Relaxed point defects in Ag25Bi3O18 (P-3)

Each is one defect in a periodic cell, named by the atoms that it adds and removes. Nearby atoms may have rearranged, and its site needn't be the most stable one. Unless it was free, the lattice is the bulk crystal's, which may come from another functional.

One interstitial Ag atom (Ag51Bi6O36, charge +3), loosely relaxed in r2SCAN:
93
Lattice="11.5903 0 0 5.7952 10.0375 0 0 0 12.551" pbc="T T T"
Ag 5.839 0.003 0.024
Ag 2.939 5.023 0.023
Ag 8.736 5.031 0.026
Ag 10.221 0.045 0.109
O 13.717 6.922 0.312
O 10.591 8.271 0.338
O 10.788 4.831 0.386
Ag 10.359 2.877 1.169
Ag 15.609 7.417 1.162
Bi 11.706 6.655 1.528
Ag 7.434 2.419 1.615
Ag 4.248 2.461 1.644
Ag 5.904 5.135 1.596
Ag 9.38 9.587 1.655
O 1.641 0.808 1.916
Ag 7.794 7.32 2.033
O 5.802 8.159 2.043
O 10.176 0.905 2.113
Ag 12.97 2.922 2.203
Ag 14.299 9.607 2.389
O 12.568 4.931 2.836
O 9.799 6.798 2.766
O 12.726 8.242 2.86
Ag 5.941 0.026 3.217
Ag 3.044 4.986 3.158
Ag 8.832 4.977 3.162
Bi 5.988 9.928 3.224
O 4.947 1.846 3.527
O 7.808 3.191 3.537
O 5.101 5.004 3.526
Ag 9.772 2.548 4.268
Ag 4.628 6.991 4.319
Ag 3.449 0.491 4.361
O 7.59 9.158 4.42
Ag 11.627 4.795 4.696
Ag 10.083 7.668 4.663
O 11.651 1.523 4.769
Bi 5.949 3.372 4.833
Ag 13.275 7.537 4.754
O 16.179 9.11 4.834
Ag 1.865 2.548 5.299
Ag 7.247 7.251 5.285
Ag 8.612 0.219 5.357
O 3.809 3.165 5.9
O 7.117 1.609 5.987
O 6.704 5.329 6.004
Ag 0.047 0.009 6.303
Ag 5.839 0.008 6.299
Ag 2.948 5.02 6.299
Ag 8.734 5.016 6.299
O 10.765 4.704 6.591
O 10.356 8.443 6.604
O 13.67 6.871 6.694
Ag 10.224 2.787 7.317
Ag 15.611 7.497 7.302
Ag 8.865 9.828 7.253
O 1.3 0.939 7.78
Ag 4.209 2.507 7.843
Bi 11.523 6.671 7.754
O 5.825 8.527 7.831
Ag 7.386 2.38 7.933
Ag 5.84 5.246 7.899
O 9.883 0.882 8.183
Ag 14.023 9.554 8.241
Ag 12.845 3.059 8.266
Ag 7.697 7.499 8.333
O 12.365 5.038 9.065
O 9.664 6.857 9.053
O 12.523 8.198 9.058
Bi 11.485 0.12 9.391
Ag 8.638 5.074 9.436
Ag 14.421 5.056 9.441
Ag 11.528 10.015 9.381
O 4.759 1.806 9.738
O 7.668 3.255 9.832
O 4.899 5.108 9.759
Ag 3.178 0.458 10.226
Ag 4.501 7.115 10.39
O 7.309 9.146 10.492
O 11.642 1.87 10.603
Ag 9.662 2.727 10.573
O 15.834 9.225 10.691
Ag 8.094 0.444 10.947
Ag 13.219 7.582 10.942
Ag 11.561 4.914 10.995
Ag 10.042 7.621 10.979
Bi 5.766 3.393 11.074
Ag 7.111 7.181 11.434
Ag 1.838 2.632 11.452
O 6.686 5.23 12.21
O 6.888 1.769 12.255
O 3.74 3.121 12.276
Ag 7.25 9.992 12.498

One interstitial Ag atom (Ag51Bi6O36, charge -1), loosely relaxed in r2SCAN:
93
Lattice="11.5903 0 0 5.7952 10.0375 0 0 0 12.551" pbc="T T T"
Ag 5.787 0.02 0.004
Ag 2.886 5 0.023
Ag 8.707 5.025 0.002
O 10.747 4.749 0.313
O 13.532 6.815 0.325
O 10.403 8.374 0.327
Ag 10.216 2.808 1.034
Ag 8.939 9.714 1.081
Bi 11.538 6.651 1.48
Ag 7.303 2.43 1.624
Ag 4.21 2.496 1.637
Ag 5.87 5.143 1.648
Ag 15.297 7.152 1.608
O 10.003 0.849 1.787
O 1.588 0.859 1.914
O 5.701 8.163 1.93
Ag 14.097 9.661 2.003
Ag 7.694 7.449 2.189
Ag 12.805 2.979 2.284
O 12.606 8.264 2.724
O 12.434 5.045 2.832
O 9.655 6.785 2.796
Ag 5.789 0.012 3.152
Ag 2.9 4.958 3.234
Ag 8.624 5.001 3.16
Bi 17.31 10.017 3.18
O 7.588 3.22 3.549
O 4.792 1.816 3.552
O 4.972 4.928 3.557
Ag 3.221 0.469 4.176
Ag 9.545 2.586 4.207
Ag 4.599 6.942 4.329
O 11.506 1.823 4.438
O 7.36 9.22 4.466
Ag 13.235 7.615 4.638
O 15.867 9.051 4.553
Ag 11.52 4.886 4.717
Ag 10.006 7.665 4.669
Bi 5.793 3.327 4.911
Ag 1.7 2.546 5.325
Ag 8.572 0.221 5.405
Ag 7.16 7.327 5.377
O 6.675 5.324 5.941
O 7.082 1.62 5.998
O 3.644 3.13 5.987
Ag 0.045 0.001 6.26
Ag 5.799 0.025 6.289
Ag 8.7 5.04 6.295
Ag 14.488 5.05 6.275
O 10.724 4.748 6.646
O 13.743 6.969 6.576
O 10.305 8.47 6.577
Ag 10.226 2.73 7.161
Ag 15.697 7.548 7.216
Ag 8.819 9.865 7.166
Bi 11.596 6.762 7.661
Ag 7.394 2.407 7.908
Ag 4.139 2.474 7.926
Ag 5.868 5.209 7.865
O 10.036 0.814 8.023
O 1.518 1.046 7.994
O 5.892 8.263 8.108
Ag 12.781 3.165 8.19
Ag 7.849 7.491 8.358
Ag 14.159 9.598 8.39
O 12.424 5.167 9.009
O 9.803 6.85 9.021
O 12.59 8.259 9.041
Bi 0.069 0.07 9.347
Ag 14.496 5.157 9.31
Ag 5.796 0.031 9.416
Ag 8.771 5.066 9.404
O 4.949 5.065 9.748
O 4.75 1.805 9.84
O 7.754 3.276 9.783
Ag 4.575 7.132 10.28
Ag 9.714 2.628 10.393
Ag 3.276 0.37 10.546
O 11.711 1.915 10.601
O 15.797 9.256 10.621
O 7.356 9.192 10.724
Ag 2.171 2.923 10.837
Ag 11.55 4.916 10.923
Ag 10.08 7.632 10.948
Ag 13.188 7.568 10.949
Bi 5.848 3.422 11.078
Ag 8.433 0.372 11.478
Ag 7.167 7.232 11.504
O 6.962 1.708 12.237
O 3.878 3.215 12.251
O 6.664 5.289 12.252
Ag 0.793 1.253 12.529
Ag 16.664 8.899 12.55

One interstitial Bi atom (Ag50Bi7O36, charge +1), loosely relaxed in r2SCAN:
93
Lattice="11.5903 0 0 5.7952 10.0375 0 0 0 12.551" pbc="T T T"
Ag 14.275 5.009 0.07
Bi 17.238 10.032 0.235
O 10.735 4.991 0.349
O 10.486 8.266 0.308
O 13.33 6.83 0.36
Ag 9.003 9.643 1
Ag 10.257 3.059 1.145
O 1.521 0.795 1.424
Ag 7.319 2.436 1.525
O 5.543 8.165 1.468
Ag 4.191 2.472 1.579
Bi 11.489 6.702 1.647
O 10.139 1.026 1.736
Ag 5.953 4.959 1.662
Ag 12.898 2.849 2.028
Ag 14.899 7.343 1.985
Ag 7.468 7.457 2.034
Ag 14.229 9.946 2.213
O 12.76 8.444 2.714
O 12.473 4.848 2.756
O 9.391 6.939 2.757
Ag 5.792 0.097 3.089
Ag 8.573 5.066 3.149
Ag 2.908 4.841 3.242
O 4.759 1.863 3.523
O 7.628 3.221 3.462
O 4.98 4.905 3.545
Bi 5.94 9.935 3.532
Ag 9.585 2.602 4.138
Ag 4.688 6.883 4.334
Ag 3.342 0.534 4.404
O 11.573 1.87 4.42
Ag 11.518 4.872 4.625
Ag 9.945 7.682 4.645
Ag 13.272 7.712 4.627
O 16.033 8.975 4.8
Bi 5.85 3.329 4.865
O 7.47 9.451 5.046
Ag 1.806 2.746 5.191
Ag 8.727 0.246 5.464
Ag 7.161 7.422 5.535
O 6.667 5.378 5.89
O 7.198 1.617 5.962
O 3.741 3.232 5.971
Ag 5.915 0.001 6.227
Ag 8.706 5.098 6.209
Ag 2.993 5.144 6.327
Ag 11.788 0.769 6.473
O 10.459 8.416 6.549
O 10.733 4.84 6.565
O 13.766 7.035 6.551
Ag 15.772 7.739 7.06
Ag 10.227 2.939 7.397
Ag 9.02 9.824 7.362
Bi 11.67 6.732 7.672
Ag 5.849 5.224 7.815
Ag 7.398 2.405 7.89
Ag 4.179 2.493 7.878
O 5.929 8.406 8.175
O 10.096 0.963 8.265
O 1.679 0.947 8.371
Ag 12.854 3.049 8.354
Ag 7.855 7.514 8.356
Ag 14.205 9.648 8.388
O 12.405 5.046 9.033
O 9.796 6.821 8.967
O 12.661 8.26 9.029
Ag 8.736 5.048 9.349
Ag 11.585 10.025 9.358
Bi 0.054 0.078 9.455
Ag 14.452 4.988 9.465
O 4.947 5.039 9.704
O 4.75 1.757 9.756
O 7.677 3.293 9.771
Ag 4.482 7.179 9.832
Ag 3.26 0.351 10.53
Ag 9.64 2.666 10.499
O 15.905 9.167 10.694
O 11.531 1.709 10.915
Ag 10.127 7.61 10.891
O 7.224 9.29 10.95
Bi 5.775 3.339 11.015
Ag 11.55 4.933 10.952
Ag 13.153 7.565 10.957
Ag 7.265 7.128 11.175
Ag 8.409 0.287 11.34
Ag 1.821 2.595 11.442
O 6.97 1.66 12.147
O 3.714 3.242 12.223
O 6.651 5.198 12.169
Ag 4.81 6.712 12.419
Ag 8.696 5.112 12.517
Ag 11.623 9.987 12.504

One interstitial Bi atom (Ag50Bi7O36, charge +3), loosely relaxed in r2SCAN:
93
Lattice="11.5903 0 0 5.7952 10.0375 0 0 0 12.551" pbc="T T T"
Ag 2.899 5.003 0.036
Ag 5.791 0.109 0.095
Bi 10.752 1.434 0.061
Ag 8.95 4.455 0.079
O 10.895 3.568 0.308
O 13.538 6.81 0.448
O 10.252 8.592 0.477
Ag 8.558 9.933 0.733
O 0.928 0.997 1.319
Ag 4.337 2.453 1.541
Bi 11.454 6.754 1.493
Ag 7.372 2.4 1.605
Ag 5.935 5.179 1.586
Ag 15.34 7.237 1.601
Ag 13.215 3.072 1.852
O 9.766 0.942 2.048
O 5.741 8.29 1.959
Ag 13.958 9.598 2.081
Ag 7.767 7.611 2.165
Ag 10.513 3.463 2.593
O 12.273 5.136 2.83
O 12.451 8.169 2.753
O 9.649 6.853 2.87
Bi 11.414 0.068 3.151
Ag 11.491 10.005 3.188
Ag 14.329 5.06 3.273
Ag 8.481 5.154 3.265
O 4.839 4.93 3.427
O 4.79 1.839 3.492
O 7.451 3.357 3.473
Ag 3.169 0.608 4.093
O 11.383 1.942 4.233
Ag 4.622 6.918 4.306
O 7.266 9.468 4.372
O 15.92 9.05 4.493
Ag 13.167 7.515 4.669
Ag 9.996 7.726 4.747
Ag 9.18 2.712 4.834
Bi 5.688 3.411 4.812
Ag 11.456 5.019 4.794
Ag 1.602 2.634 5.171
Ag 8.507 0.102 5.282
Ag 7.133 7.536 5.372
O 7.109 1.626 5.838
O 6.621 5.468 5.837
O 3.548 3.108 5.929
Ag 11.441 0.39 6.199
Ag 5.84 0.032 6.291
Ag 14.474 5.035 6.332
Ag 8.627 5.189 6.336
O 13.784 6.977 6.618
O 10.655 4.88 6.739
O 10.395 8.443 6.668
Ag 8.856 9.806 7.147
Ag 15.752 7.572 7.152
Ag 10.381 2.872 7.319
Ag 7.399 2.435 7.751
Ag 4.206 2.454 7.838
Ag 5.881 5.222 7.795
Bi 11.692 6.743 7.852
O 5.994 8.326 7.92
O 1.546 0.997 7.958
O 10.179 0.896 8.178
Ag 12.954 3.127 8.288
Ag 7.964 7.411 8.29
Ag 14.251 9.627 8.269
O 12.778 8.24 9.132
O 12.473 5.101 9.174
O 9.934 6.852 9.221
Bi 6.017 9.986 9.272
Ag 5.983 0.02 9.432
Ag 2.954 5.022 9.491
Ag 8.845 5.091 9.505
O 7.721 3.322 9.625
O 4.898 1.789 9.729
O 5.042 4.992 9.722
Ag 9.703 2.51 10.031
Ag 4.713 7.057 10.14
Ag 3.383 0.317 10.286
O 7.489 9.047 10.524
O 11.812 1.721 10.585
O 16.044 9.163 10.582
Bi 5.947 3.364 11.021
Ag 13.257 7.487 11.037
Ag 11.57 4.66 11.07
Ag 10.184 7.732 11.1
Ag 8.383 0.177 11.191
Ag 2.098 2.564 11.236
Ag 7.418 7.003 11.326
O 7.147 1.638 12.185
O 3.885 3.211 12.193
O 6.989 5.151 12.281
Ag 5.44 8.553 12.427

One interstitial Bi atom (Ag50Bi7O36, charge +5), loosely relaxed in r2SCAN:
93
Lattice="11.5903 0 0 5.7952 10.0375 0 0 0 12.551" pbc="T T T"
Ag 2.962 5.107 0.007
Ag 6.406 9.302 0.015
O 13.85 7.065 0.237
Ag 10.771 1.717 0.281
O 10.617 4.367 0.353
O 10.501 8.552 0.358
Ag 15.723 7.634 1.022
Ag 9.017 9.882 1.131
Bi 11.839 6.972 1.271
Ag 5.742 5.17 1.535
Ag 7.501 2.454 1.637
Ag 4.291 2.554 1.589
Ag 7.926 7.373 1.703
O 1.539 0.914 1.878
Ag 13.002 3.026 1.882
O 5.905 8.301 1.987
O 10.146 1.055 2.259
Ag 14.322 9.709 2.272
Bi 10.142 4.293 2.452
O 9.81 6.463 2.529
O 12.3 4.981 2.711
O 12.724 8.262 2.727
Ag 5.917 0.047 3.073
Ag 14.451 4.997 3.204
Bi 0.142 0.027 3.254
O 4.939 1.861 3.458
O 7.806 3.365 3.524
O 4.974 4.969 3.505
Ag 7.553 5.626 3.722
Ag 3.418 0.488 4.156
Ag 4.657 6.987 4.248
O 7.541 9.275 4.415
Ag 9.937 7.433 4.479
Ag 13.232 7.496 4.637
Ag 9.491 2.465 4.659
Bi 5.855 3.28 4.833
O 16.185 9.082 4.789
O 11.565 1.588 4.859
Ag 11.807 4.884 4.866
Ag 1.838 2.477 5.335
Ag 8.534 0.008 5.393
Ag 7.14 7.541 5.574
O 7.015 1.459 5.859
O 3.761 3.152 5.874
O 6.614 5.489 6.03
Ag 11.496 9.894 6.123
Ag 2.912 5.017 6.258
Ag 11.524 0.061 6.368
Ag 8.64 5.102 6.359
O 10.171 8.314 6.407
O 10.673 4.751 6.638
O 13.595 6.855 6.595
Ag 8.787 9.828 7.159
Ag 15.492 7.52 7.319
Ag 10.168 2.861 7.432
Bi 11.468 6.724 7.744
Ag 7.262 2.341 7.769
Ag 4.12 2.468 7.814
O 1.224 0.963 7.866
Ag 5.776 5.285 7.925
O 5.7 8.572 7.877
Ag 12.79 3.09 8.317
O 9.841 0.998 8.394
Ag 7.643 7.584 8.414
Ag 14.05 9.64 8.432
O 12.508 8.266 8.998
O 12.313 5.093 9.082
O 9.66 6.925 9.097
Ag 5.689 0.017 9.349
Ag 8.606 5.131 9.356
Bi 11.465 0.116 9.474
Ag 14.36 5.065 9.469
O 7.489 3.375 9.59
O 4.67 1.806 9.712
O 4.832 5.01 9.783
Ag 3.134 0.461 10.269
Ag 9.441 2.662 10.353
Ag 4.578 7.041 10.386
O 7.309 9.166 10.494
O 11.532 1.868 10.749
Ag 13.258 7.626 10.843
O 15.986 9.105 10.835
Bi 5.747 3.344 11.009
Ag 11.447 4.832 10.99
Ag 10.07 7.76 10.984
Ag 7.257 7.022 11.254
Ag 1.815 2.604 11.49
Ag 8.59 0.27 11.585
O 7.202 1.773 12.215
O 3.706 3.189 12.237
O 6.593 5.174 12.167
Ag 8.619 4.748 12.384
Ag 5.904 0.188 12.547

One interstitial O atom (Ag50Bi6O37, charge +2), loosely relaxed in r2SCAN:
93
Lattice="11.5903 0 0 5.7952 10.0375 0 0 0 12.551" pbc="T T T"
O 10.682 5.037 0.287
O 13.774 6.856 0.292
O 10.096 8.193 0.281
Ag 16.968 9.969 0.286
Ag 8.752 9.748 0.997
Ag 15.645 7.497 1.08
Ag 10.405 2.917 1.215
Ag 7.408 2.136 1.329
Ag 4.12 2.438 1.429
Bi 11.639 6.749 1.449
Ag 5.904 5.247 1.451
O 1.597 0.954 2.096
O 5.827 8.277 2.052
Ag 7.846 7.404 2.21
O 10.193 0.963 2.341
Ag 12.893 3.015 2.311
Ag 14.378 9.63 2.409
O 12.531 5.069 2.701
O 9.838 6.693 2.812
O 12.747 8.325 2.796
Ag 5.89 0.086 2.925
Ag 8.824 4.863 2.961
Ag 3.026 5.121 3.004
O 7.764 3.086 3.184
O 4.842 1.858 3.303
O 5.084 5.055 3.376
Bi 5.999 9.988 3.351
Ag 3.454 0.409 4.175
Ag 9.737 2.553 4.253
Ag 4.615 7.001 4.339
O 7.594 9.097 4.455
Bi 5.931 3.352 4.577
Ag 11.638 4.784 4.585
Ag 10.134 7.575 4.689
Ag 13.261 7.588 4.7
O 11.7 1.526 4.929
O 16.222 9.122 4.959
Ag 1.971 2.556 5.246
Ag 7.252 7.173 5.257
Ag 8.663 0.215 5.41
O 7.097 1.582 5.764
O 3.93 3.212 5.823
O 6.719 5.227 5.899
Ag 8.767 4.907 6.124
Ag 3.013 5.047 6.213
Ag 11.677 9.991 6.169
Ag 0.084 0.02 6.417
O 10.797 4.609 6.478
O 13.633 6.844 6.635
O 10.473 8.364 6.605
Ag 8.969 9.762 7.154
Ag 15.523 7.554 7.321
Ag 10.166 2.805 7.416
O 1.513 0.939 7.574
Ag 7.232 2.342 7.718
Bi 11.55 6.603 7.734
Ag 4.251 2.484 7.773
Ag 5.839 5.12 7.802
O 5.733 8.54 7.836
Ag 12.859 2.941 8.185
Ag 7.588 7.542 8.288
Ag 14.084 9.659 8.572
O 9.686 1.29 8.822
O 9.518 6.781 8.908
O 12.395 4.866 9.014
O 12.518 8.14 9.046
Ag 8.521 4.975 9.241
Ag 2.865 4.883 9.404
Ag 11.429 9.926 9.355
O 7.521 3.155 9.65
Bi 11.582 0.153 9.69
O 4.767 1.791 9.701
O 4.949 4.859 9.706
Ag 4.671 6.892 10.292
Ag 3.194 0.616 10.612
Ag 9.241 2.388 10.55
O 15.938 8.922 10.703
Ag 9.833 7.545 10.846
Ag 11.523 4.897 10.925
Ag 13.191 7.398 10.897
Bi 5.747 3.24 11.06
O 11.055 1.705 11.278
O 7.294 9.555 11.28
Ag 14.275 9.898 11.676
Ag 12.982 2.547 11.791
Ag 7.017 7.542 11.752
O 6.875 1.241 12.055
O 3.521 2.997 12.054
O 6.679 5.503 12.069
O 8.617 3.239 12.297
Ag 8.693 5.319 12.409
Ag 11.356 9.761 12.368
Ag 2.905 4.949 12.458

One interstitial O atom (Ag50Bi6O37, charge +4), loosely relaxed in r2SCAN:
93
Lattice="11.5903 0 0 5.7952 10.0375 0 0 0 12.551" pbc="T T T"
Ag 8.669 5.16 0.039
Ag 2.914 4.967 0.102
O 10.335 8.342 0.176
O 10.73 4.836 0.274
O 13.809 6.902 0.371
Ag 8.827 9.776 0.635
Ag 15.733 7.615 0.819
Ag 10.303 2.868 0.87
O 5.924 8.542 1.449
O 5.844 3.201 1.49
Bi 11.575 6.708 1.454
Ag 5.808 5.405 1.616
Ag 7.586 2.203 1.717
Ag 4.065 2.265 1.692
O 2.19 1.318 1.859
O 9.431 1.253 1.918
Ag 7.779 7.516 1.988
Ag 12.792 3.151 2.125
Ag 14.197 9.449 2.227
O 9.727 6.848 2.724
O 12.32 5.08 2.841
O 12.628 8.147 2.873
Bi 11.68 0.162 3.031
Ag 8.734 5.054 3.132
Ag 14.394 5.155 3.275
Ag 11.622 9.935 3.278
O 4.687 1.64 3.528
O 7.888 3.174 3.5
O 4.885 5.249 3.485
Ag 4.47 7.272 4.125
O 7.308 8.997 4.115
Ag 3.191 0.239 4.175
Ag 9.853 2.631 4.289
O 16.04 9.366 4.617
Bi 5.829 3.39 4.667
Ag 10.054 7.614 4.681
Ag 11.508 4.899 4.753
Ag 13.195 7.512 4.779
O 11.739 1.697 4.862
Ag 7.071 7.112 5.09
Ag 8.457 0.397 5.253
Ag 2.028 2.537 5.311
O 6.554 5.17 5.944
O 6.925 1.775 5.953
O 3.941 3.199 5.987
Ag 11.593 0.047 6.145
Ag 5.792 0.056 6.323
Ag 2.956 4.997 6.346
Ag 8.598 5.012 6.309
O 10.639 4.779 6.64
O 10.414 8.394 6.618
O 13.641 6.834 6.695
Ag 15.554 7.495 7.231
Ag 8.86 9.757 7.206
Ag 10.154 2.833 7.374
O 5.79 8.48 7.568
O 1.266 0.866 7.684
Bi 11.514 6.65 7.792
Ag 4.261 2.418 7.939
Ag 5.797 5.071 7.931
Ag 7.284 2.39 7.954
O 9.88 0.875 8.149
Ag 12.813 2.94 8.233
Ag 7.633 7.398 8.186
Ag 14.029 9.556 8.364
O 12.411 4.905 9.019
O 9.581 6.732 8.958
O 12.532 8.188 9.132
Bi 17.274 9.992 9.228
Ag 8.575 4.973 9.444
Ag 2.839 4.795 9.537
Ag 11.582 10 9.549
O 4.769 1.761 9.904
O 7.6 3.181 9.907
O 4.918 4.794 9.865
O 7.368 9.047 10.146
Ag 3.131 0.435 10.21
Ag 4.583 6.847 10.263
O 15.876 8.909 10.42
Ag 9.571 2.494 10.495
O 11.529 1.521 10.733
Ag 9.97 7.594 10.824
Ag 11.541 4.793 10.908
Ag 13.217 7.492 10.993
Bi 5.818 3.276 11.282
Ag 7.092 7.306 11.384
Ag 8.734 0.043 11.64
Ag 1.692 2.429 11.592
O 6.622 5.409 12.251
Ag 0.095 0.007 12.402
O 7.278 1.421 12.416
O 3.578 3.013 12.402
Ag 11.716 9.894 12.549

One interstitial O atom (Ag50Bi6O37, charge -2), loosely relaxed in r2SCAN:
93
Lattice="11.5903 0 0 5.7952 10.0375 0 0 0 12.551" pbc="T T T"
Ag 2.947 4.977 0.069
O 10.085 8.376 0.205
O 10.688 4.716 0.333
O 13.786 6.897 0.335
Ag 8.48 9.68 0.643
Ag 15.748 7.492 0.981
Ag 10.155 2.759 1.053
O 1.151 0.907 1.357
Bi 11.595 6.668 1.391
Ag 7.246 2.315 1.66
Ag 5.843 5.109 1.66
Ag 4.179 2.411 1.75
Ag 12.808 3.008 1.945
O 9.932 0.836 1.981
O 5.922 8.201 1.952
Ag 14.126 9.511 2.11
Ag 7.889 7.43 2.243
O 9.408 10.031 2.332
O 12.456 5.074 2.671
O 12.605 8.132 2.746
O 9.859 6.69 2.794
Bi 0.058 0.027 3.085
Ag 8.744 4.945 3.102
Ag 2.919 4.966 3.141
Ag 11.621 9.987 3.172
O 7.626 3.234 3.535
O 4.98 4.941 3.581
O 5.002 1.857 3.694
O 11.649 1.924 4.173
Ag 9.604 2.552 4.183
Ag 4.635 7.008 4.172
Ag 3.359 0.568 4.416
O 15.979 9.13 4.428
Ag 11.557 4.874 4.59
O 7.345 9.435 4.561
Ag 10.097 7.648 4.668
Ag 13.261 7.552 4.65
Bi 5.886 3.389 4.95
Ag 1.743 2.631 5.245
Ag 8.607 0.205 5.317
Ag 7.177 7.47 5.345
O 3.682 3.197 5.938
O 7.171 1.615 6.014
O 6.77 5.48 5.966
Ag 8.781 5.08 6.235
Ag 5.865 0.022 6.29
Ag 11.466 0.149 6.26
Ag 2.955 5.107 6.266
O 10.793 4.667 6.545
O 13.809 7.022 6.603
O 10.362 8.466 6.596
Ag 10.267 2.705 7.214
Ag 15.791 7.569 7.166
Ag 8.87 9.859 7.184
Bi 11.651 6.677 7.655
O 1.52 1.017 7.894
Ag 4.188 2.525 7.859
Ag 5.913 5.224 7.885
Ag 7.4 2.354 7.957
O 5.961 8.23 8.067
O 10.072 0.806 8.156
Ag 12.836 3.075 8.311
Ag 7.884 7.463 8.333
Ag 14.196 9.529 8.439
O 9.801 6.704 8.934
O 12.435 5.09 9.032
O 12.57 8.177 9.052
Bi 0.104 0.037 9.437
Ag 2.906 5.034 9.429
Ag 8.7 4.962 9.361
Ag 11.6 10.011 9.398
O 4.801 1.799 9.735
O 4.972 4.997 9.776
O 7.628 3.224 9.863
Ag 3.222 0.444 10.355
Ag 4.597 7.056 10.38
Ag 9.577 2.583 10.538
O 11.56 1.943 10.685
O 15.756 9.126 10.657
Ag 9.977 7.568 10.841
Ag 11.513 4.872 10.936
Ag 13.219 7.483 10.945
Bi 5.746 3.333 11.134
O 7.51 9.309 11.348
Ag 8.325 0.204 11.48
Ag 1.757 2.571 11.567
Ag 7.07 7.284 11.748
O 6.882 1.565 12.272
O 3.697 3.058 12.302
O 6.607 5.266 12.255
Ag 10.974 0.08 12.484
Ag 8.651 4.988 12.545
Ag 11.406 9.974 12.546

Ag in place of one Bi atom (Ag51Bi5O36, charge +2), loosely relaxed in r2SCAN:
92
Lattice="11.5903 0 0 5.7952 10.0375 0 0 0 12.551" pbc="T T T"
Ag 8.78 5.202 0.044
Ag 11.557 10.028 0.015
Ag 14.321 4.983 0.066
O 10.283 8.429 0.256
O 10.827 5.03 0.423
O 13.44 6.834 0.406
Ag 8.794 9.803 0.797
Ag 15.429 7.456 0.957
Ag 10.257 3.019 1.152
O 5.72 8.354 1.414
O 1.28 0.833 1.452
Ag 11.655 6.691 1.533
Ag 7.397 2.435 1.61
Ag 4.192 2.458 1.597
Ag 5.883 5.27 1.591
O 9.921 1.065 2.047
Ag 7.813 7.453 1.978
Ag 12.862 2.844 2.128
Ag 14.147 9.659 2.141
O 9.905 6.794 2.668
O 12.633 8.198 2.661
O 12.526 4.778 2.824
Ag 2.967 4.951 3.116
Ag 8.877 5.024 3.094
Bi 17.329 9.948 3.098
Ag 11.572 9.959 3.07
O 4.802 1.741 3.481
O 7.78 3.278 3.506
O 5.021 5.076 3.484
Ag 3.213 0.364 3.94
O 7.505 8.92 3.995
Ag 9.74 2.536 4.253
Ag 4.535 7.012 4.297
Ag 13.169 7.497 4.568
Ag 10.126 7.611 4.583
Ag 11.621 4.742 4.675
O 11.65 1.51 4.798
Bi 5.879 3.346 4.778
O 16.02 9.083 4.86
Ag 7.237 7.128 5.087
Ag 1.896 2.469 5.288
Ag 8.51 0.217 5.377
O 3.803 3.161 5.945
O 7.018 1.631 5.962
O 6.667 5.25 5.964
Ag 2.897 5.013 6.242
Ag 8.716 5.001 6.245
Ag 11.578 10.02 6.245
Ag 5.779 9.995 6.275
O 13.586 6.873 6.531
O 10.347 8.373 6.536
O 10.757 4.752 6.575
Ag 8.85 9.787 7.153
Ag 15.496 7.503 7.253
Ag 10.189 2.842 7.372
O 1.317 0.904 7.71
Bi 11.54 6.673 7.737
O 5.729 8.46 7.802
Ag 7.336 2.389 7.908
Ag 4.211 2.501 7.883
Ag 5.807 5.222 7.881
Ag 12.835 2.989 8.283
Ag 7.656 7.491 8.311
O 9.854 1.03 8.416
Ag 14.14 9.602 8.545
O 9.647 6.83 8.998
O 12.372 4.956 9.066
O 12.596 8.218 9.084
Ag 5.786 0.005 9.44
Bi 11.552 0.05 9.42
Ag 8.659 5.04 9.417
Ag 14.438 5.012 9.444
O 4.794 1.839 9.787
O 7.661 3.248 9.818
O 4.919 5.064 9.792
Ag 3.214 0.48 10.317
O 7.445 9.106 10.444
Ag 4.511 7.044 10.527
Ag 9.62 2.638 10.632
Ag 9.979 7.67 10.904
Ag 11.552 4.915 11.012
Ag 13.065 7.538 11.022
O 15.988 9.119 11.04
O 11.492 1.624 11.132
Bi 5.808 3.396 11.116
Ag 7.167 7.292 11.503
Ag 8.458 0.233 11.599
Ag 1.763 2.53 11.603
O 3.695 3.178 12.239
O 6.719 5.326 12.236
O 6.988 1.648 12.256
Ag 17.293 10.012 12.547
